Relaxed structures: Im-3m Li(100) on Cmcm HfSi2(010)

10 cells of Li(100) on 9 of HfSi2(010), with [013] along [001]; the film is strained by −0.3% and −0.6% in the plane and +1.0% along its normal. The learned potential PET-MAD placed the film on the substrate, for up to three pairs of terminations. DFT then relaxed up to 6 Å on each side of the interface, with the rest of the substrate held and the rest of the film rigid, and the same atoms of each slab alone.

The interface (Hf36Li70Si72), relaxed in r2SCAN+rVV10:
178
Lattice="10.9147 0 0 0 10.9485 0 0 0 38.4" pbc="T T F"
Hf 2.725 3.647 7.193
Hf 6.363 3.647 7.193
Hf 10.002 3.647 7.193
Hf 2.725 7.297 7.193
Hf 6.363 7.297 7.193
Hf 10.002 7.297 7.193
Hf 2.725 10.946 7.193
Hf 6.363 10.946 7.193
Hf 10.002 10.946 7.193
Si 0.906 1.823 7.399
Si 4.545 1.823 7.399
Si 8.183 1.823 7.399
Si 0.906 5.472 7.399
Si 4.545 5.472 7.399
Si 8.183 5.472 7.399
Si 0.906 9.122 7.399
Si 4.545 9.122 7.399
Si 8.183 9.122 7.399
Si 2.728 1.821 9.186
Si 6.366 1.821 9.186
Si 10.004 1.821 9.186
Si 2.728 5.471 9.186
Si 6.366 5.471 9.186
Si 10.004 5.471 9.186
Si 2.728 9.12 9.186
Si 6.366 9.12 9.186
Si 10.004 9.12 9.186
Hf 0.909 3.647 10.029
Hf 4.547 3.647 10.029
Hf 8.186 3.647 10.029
Hf 0.909 7.296 10.029
Hf 4.547 7.296 10.029
Hf 8.186 7.296 10.029
Hf 0.909 10.946 10.029
Hf 4.547 10.946 10.029
Hf 8.186 10.946 10.029
Si 2.729 0 12.103
Si 6.367 0 12.103
Si 10.005 0 12.103
Si 0.91 1.825 12.101
Si 4.548 1.825 12.101
Si 8.186 1.825 12.101
Si 2.729 3.65 12.103
Si 6.367 3.65 12.103
Si 10.005 3.65 12.103
Si 0.91 5.474 12.101
Si 4.548 5.474 12.101
Si 8.186 5.474 12.101
Si 2.729 7.299 12.103
Si 6.367 7.299 12.103
Si 10.005 7.299 12.103
Si 0.91 9.124 12.101
Si 4.548 9.124 12.101
Si 8.186 9.124 12.101
Hf 2.729 1.825 14.203
Hf 6.367 1.825 14.203
Hf 10.005 1.825 14.203
Hf 2.729 5.474 14.203
Hf 6.367 5.474 14.203
Hf 10.005 5.474 14.203
Hf 2.729 9.124 14.203
Hf 6.367 9.124 14.203
Hf 10.005 9.124 14.203
Si 0.91 0 14.932
Si 4.547 0.001 14.931
Si 8.188 0 14.932
Si 0.909 3.649 14.93
Si 4.548 3.649 14.928
Si 8.187 3.649 14.928
Si 0.91 7.3 14.929
Si 4.548 7.3 14.928
Si 8.187 7.3 14.928
Si 2.729 0.002 16.495
Si 6.369 0.001 16.492
Si 10.008 0 16.495
Si 6.369 3.649 16.489
Si 10.008 3.649 16.491
Si 2.73 3.65 16.49
Si 2.73 7.301 16.491
Si 6.369 7.301 16.488
Si 10.008 7.3 16.49
Hf 0.912 1.827 17.276
Hf 4.548 1.828 17.266
Hf 8.191 1.826 17.265
Hf 0.912 5.475 17.27
Hf 4.55 5.476 17.262
Hf 8.189 5.475 17.264
Hf 0.911 9.124 17.274
Hf 4.548 9.125 17.262
Hf 8.191 9.123 17.266
Si 0.912 0.002 19.405
Si 4.55 0.003 19.393
Si 8.191 0.002 19.394
Si 2.732 1.835 19.421
Si 6.371 1.829 19.402
Si 9.999 1.821 19.425
Si 0.911 3.646 19.4
Si 8.184 3.644 19.4
Si 4.548 3.655 19.4
Si 2.742 5.478 19.399
Si 6.369 5.477 19.398
Si 10.001 5.474 19.402
Si 0.915 7.308 19.399
Si 4.559 7.309 19.397
Si 8.194 7.298 19.399
Si 2.741 9.132 19.418
Si 6.367 9.126 19.399
Si 10.01 9.12 19.422
Li 6.368 0.002 21.206
Li 2.735 0.027 21.257
Li 6.362 3.645 21.261
Li 9.992 3.642 21.282
Li 2.734 3.69 21.304
Li 0.918 5.474 21.3
Li 2.753 7.315 21.263
Li 6.378 7.309 21.26
Li 10.012 7.269 21.313
Li 10.002 10.926 21.273
Li 0.882 1.826 21.422
Li 4.527 1.834 21.439
Li 4.562 5.489 21.408
Li 8.178 5.475 21.395
Li 0.955 9.121 21.424
Li 8.209 9.119 21.417
Li 8.139 1.818 21.487
Li 4.598 9.14 21.487
Li 5.977 1.346 23.929
Li 10.482 5.109 23.902
Li 2.232 6.008 23.907
Li 6.839 9.71 23.918
Li 7.882 3.944 23.979
Li 4.861 4.006 24.012
Li 7.896 7.05 23.988
Li 4.855 7.141 23.995
Li 9.641 1.181 24.13
Li 2.081 2.375 24.14
Li 10.636 8.781 24.136
Li 3.133 9.971 24.134
Li 0.922 0.104 26.256
Li 4.196 1.199 26.256
Li 7.471 2.294 26.256
Li 10.745 3.389 26.256
Li 3.105 4.484 26.256
Li 6.379 5.579 26.256
Li 9.653 6.673 26.256
Li 2.013 7.768 26.256
Li 5.288 8.863 26.256
Li 8.562 9.958 26.256
Li 6.377 0.108 27.956
Li 9.652 1.203 27.956
Li 2.011 2.298 27.956
Li 5.286 3.393 27.956
Li 8.56 4.487 27.956
Li 0.92 5.582 27.956
Li 4.194 6.677 27.956
Li 7.469 7.772 27.956
Li 10.743 8.867 27.956
Li 3.103 9.962 27.956
Li 0.92 0.115 29.652
Li 4.194 1.21 29.652
Li 7.469 2.304 29.652
Li 10.743 3.399 29.652
Li 3.103 4.494 29.652
Li 6.377 5.589 29.652
Li 9.652 6.684 29.652
Li 2.011 7.779 29.652
Li 5.286 8.873 29.652
Li 8.56 9.968 29.652
Li 6.374 0.117 31.517
Li 9.649 1.212 31.517
Li 2.009 2.307 31.517
Li 5.283 3.401 31.517
Li 8.557 4.496 31.517
Li 0.917 5.591 31.517
Li 4.191 6.686 31.517
Li 7.466 7.781 31.517
Li 10.74 8.876 31.517
Li 3.1 9.971 31.517

The strained slab of Im-3m Li(100) alone (Li70), relaxed in r2SCAN+rVV10:
70
Lattice="10.9147 0 0 0 10.9485 0 0 0 24" pbc="T T F"
Li 5.278 3.419 6.742
Li 4.165 6.712 6.748
Li 7.466 7.785 6.742
Li 6.371 0.125 6.759
Li 9.648 1.213 6.761
Li 2.007 2.321 6.764
Li 8.569 4.503 6.751
Li 0.921 5.592 6.768
Li 10.758 8.876 6.759
Li 3.1 9.989 6.778
Li 0.912 0.127 8.624
Li 4.2 1.23 8.62
Li 7.46 2.32 8.608
Li 10.739 3.399 8.618
Li 3.105 4.504 8.617
Li 6.371 5.598 8.602
Li 9.648 6.692 8.608
Li 2.026 7.774 8.622
Li 5.298 8.877 8.616
Li 8.56 9.966 8.608
Li 6.381 0.122 10.313
Li 9.64 1.212 10.312
Li 2.013 2.311 10.312
Li 5.289 3.408 10.314
Li 8.563 4.498 10.307
Li 0.914 5.59 10.31
Li 4.2 6.686 10.319
Li 7.476 7.777 10.316
Li 10.747 8.874 10.306
Li 3.106 9.976 10.303
Li 0.922 0.115 11.998
Li 4.197 1.21 11.998
Li 7.471 2.305 11.998
Li 10.745 3.4 11.998
Li 3.105 4.495 11.998
Li 6.379 5.59 11.998
Li 9.654 6.684 11.998
Li 2.014 7.779 11.998
Li 5.288 8.874 11.998
Li 8.562 9.969 11.998
Li 6.378 0.119 13.698
Li 9.652 1.214 13.698
Li 2.012 2.309 13.698
Li 5.286 3.404 13.698
Li 8.561 4.498 13.698
Li 0.92 5.593 13.698
Li 4.195 6.688 13.698
Li 7.469 7.783 13.698
Li 10.744 8.878 13.698
Li 3.103 9.973 13.698
Li 0.92 0.126 15.394
Li 4.195 1.221 15.394
Li 7.469 2.315 15.394
Li 10.743 3.41 15.394
Li 3.103 4.505 15.394
Li 6.378 5.6 15.394
Li 9.652 6.695 15.394
Li 2.012 7.79 15.394
Li 5.286 8.884 15.394
Li 8.56 9.979 15.394
Li 6.375 0.128 17.258
Li 9.649 1.223 17.258
Li 2.009 2.318 17.258
Li 5.283 3.413 17.258
Li 8.558 4.507 17.258
Li 0.917 5.602 17.258
Li 4.192 6.697 17.258
Li 7.466 7.792 17.258
Li 10.741 8.887 17.258
Li 3.1 9.982 17.258

The interface (Hf36Li70Si72), relaxed in r2SCAN+rVV10:
178
Lattice="10.9147 0 0 0 10.9485 0 0 0 38.4" pbc="T T F"
Si 2.727 1.825 6.915
Si 6.366 1.825 6.915
Si 10.004 1.825 6.915
Si 2.727 5.474 6.915
Si 6.366 5.474 6.915
Si 10.004 5.474 6.915
Si 2.727 9.124 6.915
Si 6.366 9.124 6.915
Si 10.004 9.124 6.915
Hf 0.907 0 7.618
Hf 4.545 0 7.618
Hf 8.184 0 7.618
Hf 0.907 3.649 7.618
Hf 4.545 3.649 7.618
Hf 8.184 3.649 7.618
Hf 0.907 7.299 7.618
Hf 4.545 7.299 7.618
Hf 8.184 7.299 7.618
Si 2.725 0.003 9.691
Si 6.363 0.003 9.691
Si 10.002 0.003 9.691
Si 0.908 1.827 9.686
Si 4.546 1.827 9.686
Si 8.185 1.827 9.686
Si 2.725 3.652 9.691
Si 6.363 3.652 9.691
Si 10.002 3.652 9.691
Si 0.908 5.477 9.686
Si 4.546 5.477 9.686
Si 8.185 5.477 9.686
Si 2.725 7.302 9.691
Si 6.363 7.302 9.691
Si 10.002 7.302 9.691
Si 0.908 9.126 9.686
Si 4.546 9.126 9.686
Si 8.185 9.126 9.686
Hf 2.729 1.825 11.802
Hf 6.367 1.825 11.802
Hf 10.005 1.825 11.802
Hf 2.729 5.474 11.802
Hf 6.367 5.474 11.802
Hf 10.005 5.474 11.802
Hf 2.729 9.124 11.802
Hf 6.367 9.124 11.802
Hf 10.005 9.124 11.802
Si 0.91 0 12.56
Si 4.548 0 12.56
Si 8.186 0 12.56
Si 0.91 3.65 12.56
Si 4.548 3.65 12.56
Si 8.186 3.65 12.56
Si 0.91 7.299 12.56
Si 4.548 7.299 12.56
Si 8.186 7.299 12.56
Si 2.729 0 14.112
Si 6.367 0 14.112
Si 10.005 0 14.112
Si 2.729 3.65 14.112
Si 6.367 3.65 14.112
Si 10.005 3.65 14.112
Si 2.729 7.299 14.112
Si 6.367 7.299 14.112
Si 10.005 7.299 14.112
Hf 0.91 1.825 14.87
Hf 4.548 1.825 14.87
Hf 8.186 1.825 14.87
Hf 0.91 5.474 14.87
Hf 4.548 5.474 14.87
Hf 8.186 5.474 14.87
Hf 0.91 9.124 14.87
Hf 4.548 9.124 14.87
Hf 8.186 9.124 14.87
Si 0.912 0 16.992
Si 2.73 1.822 17.002
Si 6.362 1.817 17.002
Si 10.003 1.823 16.994
Si 0.912 3.649 16.991
Si 4.545 3.645 16.99
Si 8.181 3.647 16.989
Si 2.731 5.473 17.001
Si 6.365 5.472 17.001
Si 10.006 5.476 16.995
Si 0.915 7.3 16.989
Si 4.549 7.3 16.989
Si 8.183 7.299 16.99
Si 2.733 9.125 17.001
Si 6.364 9.122 17.002
Si 10.005 9.123 16.992
Si 4.545 10.947 16.994
Si 8.18 10.945 16.993
Hf 2.733 0.005 19.103
Hf 2.74 3.643 19.099
Hf 6.351 3.632 19.089
Hf 10.006 3.642 19.08
Hf 2.744 7.31 19.096
Hf 6.357 7.301 19.098
Hf 10.004 7.31 19.082
Hf 6.348 10.935 19.099
Hf 10 10.946 19.084
Si 8.171 1.807 19.936
Si 0.93 5.487 19.9
Si 8.173 5.476 19.904
Si 0.917 9.129 19.929
Si 0.905 1.824 19.962
Si 4.554 5.471 19.994
Si 8.193 9.118 19.977
Si 4.526 1.815 20.084
Si 4.554 9.107 20.063
Li 10.016 5.504 21.547
Li 8.215 3.625 21.609
Li 0.856 0.001 21.665
Li 8.175 0.013 21.703
Li 0.875 3.665 21.654
Li 6.399 5.436 21.696
Li 2.724 5.495 21.704
Li 0.881 7.326 21.692
Li 6.373 1.801 21.798
Li 9.965 1.83 21.84
Li 8.191 7.281 21.812
Li 6.429 9.091 21.78
Li 10.031 9.112 21.784
Li 2.704 9.153 21.8
Li 4.528 10.919 21.835
Li 2.657 1.882 21.919
Li 4.595 3.656 21.854
Li 4.523 7.263 21.919
Li 8.812 4.963 23.738
Li 0.758 5.508 23.711
Li 4.378 1.425 24.349
Li 7.574 2.382 24.321
Li 0.091 2.898 24.268
Li 9.792 7.551 24.269
Li 8.683 10.368 24.35
Li 1.175 0.032 24.355
Li 3.418 4.601 24.379
Li 6.258 5.992 24.38
Li 2.337 7.949 24.369
Li 5.415 9.2 24.366
Li 6.566 0.316 26.343
Li 9.84 1.411 26.343
Li 2.2 2.506 26.343
Li 5.474 3.601 26.343
Li 8.749 4.696 26.343
Li 1.108 5.791 26.343
Li 4.383 6.885 26.343
Li 7.657 7.98 26.343
Li 0.017 9.075 26.343
Li 3.291 10.17 26.343
Li 1.107 0.32 28.042
Li 4.381 1.415 28.042
Li 7.655 2.51 28.042
Li 0.015 3.605 28.042
Li 3.29 4.7 28.042
Li 6.564 5.795 28.042
Li 9.838 6.889 28.042
Li 2.198 7.984 28.042
Li 5.473 9.079 28.042
Li 8.747 10.174 28.042
Li 6.564 0.327 29.739
Li 9.838 1.422 29.739
Li 2.198 2.517 29.739
Li 5.472 3.611 29.739
Li 8.747 4.706 29.739
Li 1.107 5.801 29.739
Li 4.381 6.896 29.739
Li 7.655 7.991 29.739
Li 0.015 9.086 29.739
Li 3.289 10.181 29.739
Li 1.104 0.329 31.603
Li 4.378 1.424 31.603
Li 7.652 2.519 31.603
Li 0.012 3.614 31.603
Li 3.287 4.708 31.603
Li 6.561 5.803 31.603
Li 9.835 6.898 31.603
Li 2.195 7.993 31.603
Li 5.47 9.088 31.603
Li 8.744 10.183 31.603

The interface (Hf36Li70Si72), relaxed in r2SCAN+rVV10:
178
Lattice="10.9147 0 0 0 10.9485 0 0 0 38.4" pbc="T T F"
Si 0.906 1.823 6.942
Si 4.544 1.823 6.942
Si 8.182 1.823 6.942
Si 0.906 5.472 6.942
Si 4.544 5.472 6.942
Si 8.182 5.472 6.942
Si 0.906 9.122 6.942
Si 4.544 9.122 6.942
Si 8.182 9.122 6.942
Si 2.729 0.003 6.95
Si 6.367 0.003 6.95
Si 10.005 0.003 6.95
Si 2.729 3.653 6.95
Si 6.367 3.653 6.95
Si 10.005 3.653 6.95
Si 2.729 7.302 6.95
Si 6.367 7.302 6.95
Si 10.005 7.302 6.95
Hf 2.728 1.823 9.096
Hf 6.366 1.823 9.096
Hf 10.004 1.823 9.096
Hf 2.728 5.472 9.096
Hf 6.366 5.472 9.096
Hf 10.004 5.472 9.096
Hf 2.728 9.121 9.096
Hf 6.366 9.121 9.096
Hf 10.004 9.121 9.096
Si 0.909 3.647 9.756
Si 4.547 3.647 9.756
Si 8.185 3.647 9.756
Si 0.909 7.297 9.756
Si 4.547 7.297 9.756
Si 8.185 7.297 9.756
Si 0.909 10.947 9.756
Si 4.547 10.947 9.756
Si 8.185 10.947 9.756
Si 2.729 0 11.334
Si 6.367 0 11.334
Si 10.005 0 11.334
Si 2.729 3.65 11.334
Si 6.367 3.65 11.334
Si 10.005 3.65 11.334
Si 2.729 7.299 11.334
Si 6.367 7.299 11.334
Si 10.005 7.299 11.334
Hf 0.91 1.825 12.092
Hf 4.548 1.825 12.092
Hf 8.186 1.825 12.092
Hf 0.91 5.474 12.092
Hf 4.548 5.474 12.092
Hf 8.186 5.474 12.092
Hf 0.91 9.124 12.092
Hf 4.548 9.124 12.092
Hf 8.186 9.124 12.092
Si 0.91 0 14.192
Si 4.548 0 14.192
Si 8.186 0 14.192
Si 2.729 1.825 14.194
Si 6.367 1.825 14.194
Si 10.005 1.825 14.194
Si 0.91 3.65 14.192
Si 4.548 3.65 14.192
Si 8.186 3.65 14.192
Si 2.729 5.474 14.194
Si 6.367 5.474 14.194
Si 10.005 5.474 14.194
Si 0.91 7.299 14.192
Si 4.548 7.299 14.192
Si 8.186 7.299 14.192
Si 2.729 9.124 14.194
Si 6.367 9.124 14.194
Si 10.005 9.124 14.194
Hf 2.755 0.029 16.294
Hf 9.981 0.023 16.287
Hf 2.752 3.619 16.293
Hf 9.986 3.624 16.288
Hf 6.364 3.686 16.269
Hf 2.718 7.298 16.279
Hf 6.365 7.299 16.279
Hf 10.017 7.295 16.281
Hf 6.363 10.913 16.269
Si 0.917 1.823 17.093
Si 0.913 5.444 17.078
Si 4.533 5.478 17.068
Si 8.199 5.486 17.07
Si 0.909 9.14 17.06
Si 4.538 9.127 17.071
Si 8.191 9.111 17.067
Si 8.037 1.822 17.238
Si 4.684 1.822 17.263
Si 9.98 1.819 18.611
Si 6.367 5.473 18.631
Si 6.362 9.139 18.641
Si 2.752 1.824 18.677
Si 2.729 5.457 18.679
Si 10.009 5.469 18.673
Si 2.737 9.148 18.658
Si 9.997 9.126 18.652
Hf 8.146 0.004 19.24
Hf 0.904 3.624 19.247
Hf 8.165 3.648 19.222
Hf 4.591 3.651 19.25
Hf 0.917 7.301 19.188
Hf 4.534 7.307 19.174
Hf 8.184 7.3 19.213
Hf 0.897 10.943 19.193
Hf 4.591 0.026 19.31
Si 6.388 1.843 19.997
Li 9.969 1.597 21.093
Li 10.194 5.37 21.122
Li 2.929 5.615 21.127
Li 6.321 5.768 21.091
Li 6.261 8.981 21.1
Li 9.99 8.998 21.102
Li 2.593 9.088 21.091
Li 2.273 1.69 21.178
Li 4.729 2.428 21.927
Li 7.434 3.308 22.062
Li 7.018 0.607 22.217
Li 1.016 7.178 22.599
Li 0.563 10.619 22.62
Li 4.482 7.766 22.676
Li 3.899 10.849 22.689
Li 2.079 3.876 22.811
Li 8.474 6.212 22.801
Li 10.21 3.236 22.991
Li 8.09 9.053 22.965
Li 5.086 4.879 23.215
Li 9.016 0.637 24.423
Li 1.455 1.608 24.541
Li 2.361 9.204 24.638
Li 4.552 2.525 24.702
Li 7.736 3.851 24.728
Li 0.109 5.149 24.744
Li 3.167 6.09 24.746
Li 6.584 7.123 24.708
Li 10.126 8.222 24.692
Li 5.753 10.296 24.67
Li 3.444 0.546 26.388
Li 6.718 1.641 26.388
Li 9.993 2.736 26.388
Li 2.353 3.83 26.388
Li 5.627 4.925 26.388
Li 8.901 6.02 26.388
Li 1.261 7.115 26.388
Li 4.535 8.21 26.388
Li 7.81 9.305 26.388
Li 0.17 10.4 26.388
Li 8.9 0.55 28.087
Li 1.259 1.645 28.087
Li 4.534 2.74 28.087
Li 7.808 3.834 28.087
Li 0.168 4.929 28.087
Li 3.442 6.024 28.087
Li 6.717 7.119 28.087
Li 9.991 8.214 28.087
Li 2.351 9.309 28.087
Li 5.625 10.403 28.087
Li 3.442 0.556 29.783
Li 6.716 1.651 29.783
Li 9.991 2.746 29.783
Li 2.351 3.841 29.783
Li 5.625 4.936 29.783
Li 8.899 6.031 29.783
Li 1.259 7.125 29.783
Li 4.534 8.22 29.783
Li 7.808 9.315 29.783
Li 0.168 10.41 29.783
Li 8.897 0.559 31.648
Li 1.256 1.653 31.648
Li 4.531 2.748 31.648
Li 7.805 3.843 31.648
Li 0.165 4.938 31.648
Li 3.439 6.033 31.648
Li 6.714 7.128 31.648
Li 9.988 8.223 31.648
Li 2.348 9.318 31.648
Li 5.622 10.412 31.648
